Relaxed surfaces of CsTi15AlSn4Bi4 (P-6m2)

Miller indices refer to the conventional cell with roughly a = 5.8 Å, c = 18.7 Å. A slab's termination, or an adsorbate's site, needn't be the most stable one. Unless it was free, the lattice is the bulk crystal's, which may come from another functional.

A (11-23) slab (4 Al, 16 Bi, 4 Cs, 16 Sn and 60 Ti atoms, net moment 18.5 μB), relaxed in r2SCAN+rVV10 with the first 53 atoms held:
100
Lattice="10.0677 0 0 5.0339 20.8698 0 0 0 30.958" pbc="T T F"
Ti 2.513 6.795 12.832
Ti 7.547 6.789 12.845
Cs 10.068 17.227 12.838
Sn 3.356 4.016 13.161
Ti 8.381 4.066 13.184
Ti 7.561 1.239 13.503
Ti 2.527 1.254 13.471
Ti 10.047 11.731 13.51
Sn 5.034 11.765 13.526
Ti 5.877 8.908 13.819
Ti 10.911 8.915 13.806
Bi 6.712 19.276 13.781
Bi 13.424 19.293 13.788
Ti 5.042 6.185 14.159
Al 10.068 6.185 14.159
Ti 0.843 3.456 14.511
Ti 5.877 3.462 14.498
Bi 8.39 13.947 14.529
Bi 11.746 13.964 14.537
Sn 5.034 0.606 14.792
Ti 10.047 0.639 14.807
Ti 7.561 11.132 14.814
Ti 12.595 11.117 14.846
Ti 8.381 8.304 15.133
Sn 3.356 8.354 15.156
Ti 2.513 5.575 15.485
Ti 7.547 5.581 15.473
Cs 5.034 16.013 15.479
Sn 8.39 2.802 15.802
Ti 3.348 2.852 15.825
Ti 2.527 0.025 16.144
Ti 7.561 0.04 16.112
Ti 5.013 10.517 16.151
Sn 10.068 10.551 16.166
Ti 5.877 7.7 16.447
Bi 8.39 18.079 16.429
Bi 11.746 18.062 16.421
Ti 10.911 7.694 16.46
Al 5.034 4.971 16.799
Ti 10.076 4.971 16.799
Ti 0.843 2.248 17.138
Ti 5.877 2.242 17.152
Bi 3.356 12.733 17.169
Bi 6.712 12.75 17.177
Sn 5.034 20.261 17.432
Ti 10.047 20.295 17.448
Ti 2.527 9.917 17.455
Ti 7.561 9.903 17.487
Ti 3.348 7.09 17.774
Sn 8.39 7.14 17.797
Ti 2.513 4.367 18.113
Ti 7.547 4.361 18.126
Cs 10.068 14.799 18.12
Bi 1.375 1.33 8.135
Bi 8.271 1.226 8.399
Ti 2.35 3.994 8.7
Ti 10.822 6.082 9.439
Sn 4.98 3.104 9.525
Ti 9.95 3.238 9.642
Cs 5.103 19.107 10.166
Ti 2.648 7.904 10.364
Sn 8.288 5.37 10.452
Ti 3.556 5.345 10.604
Ti 7.524 2.585 10.784
Ti 2.474 2.418 10.855
Bi 11.745 20.574 11.031
Bi 8.448 20.573 11.091
Ti 10.973 9.961 11.388
Al 5.086 7.384 11.615
Ti 9.971 7.421 11.593
Ti 11.005 4.74 11.738
Ti 5.929 4.692 11.927
Sn 10.054 1.886 12.145
Ti 5.029 1.863 12.174
Sn 8.32 9.647 12.444
Ti 12.544 12.11 12.407
Ti 3.526 9.485 12.494
Sn 3.286 1.527 18.534
Ti 8.564 1.671 18.491
Ti 12.558 19.953 18.573
Sn 5.012 9.319 18.774
Ti 10.034 9.346 18.806
Ti 5.922 6.468 19.11
Ti 10.936 6.493 19.08
Ti 4.944 3.781 19.33
Al 10.123 3.786 19.368
Ti 5.947 1.236 19.596
Bi 8.268 11.523 19.884
Bi 11.762 11.533 19.876
Ti 7.492 8.721 20.039
Ti 2.445 8.62 20.144
Ti 8.555 5.823 20.385
Sn 3.275 5.831 20.516
Ti 7.728 3.197 20.583
Ti 4.935 8.023 21.298
Ti 5.917 5.163 21.43
Sn 10.014 8.138 21.433
Ti 7.446 7.374 22.327
Bi 3.406 10.268 22.321
Bi 6.535 10.211 22.481
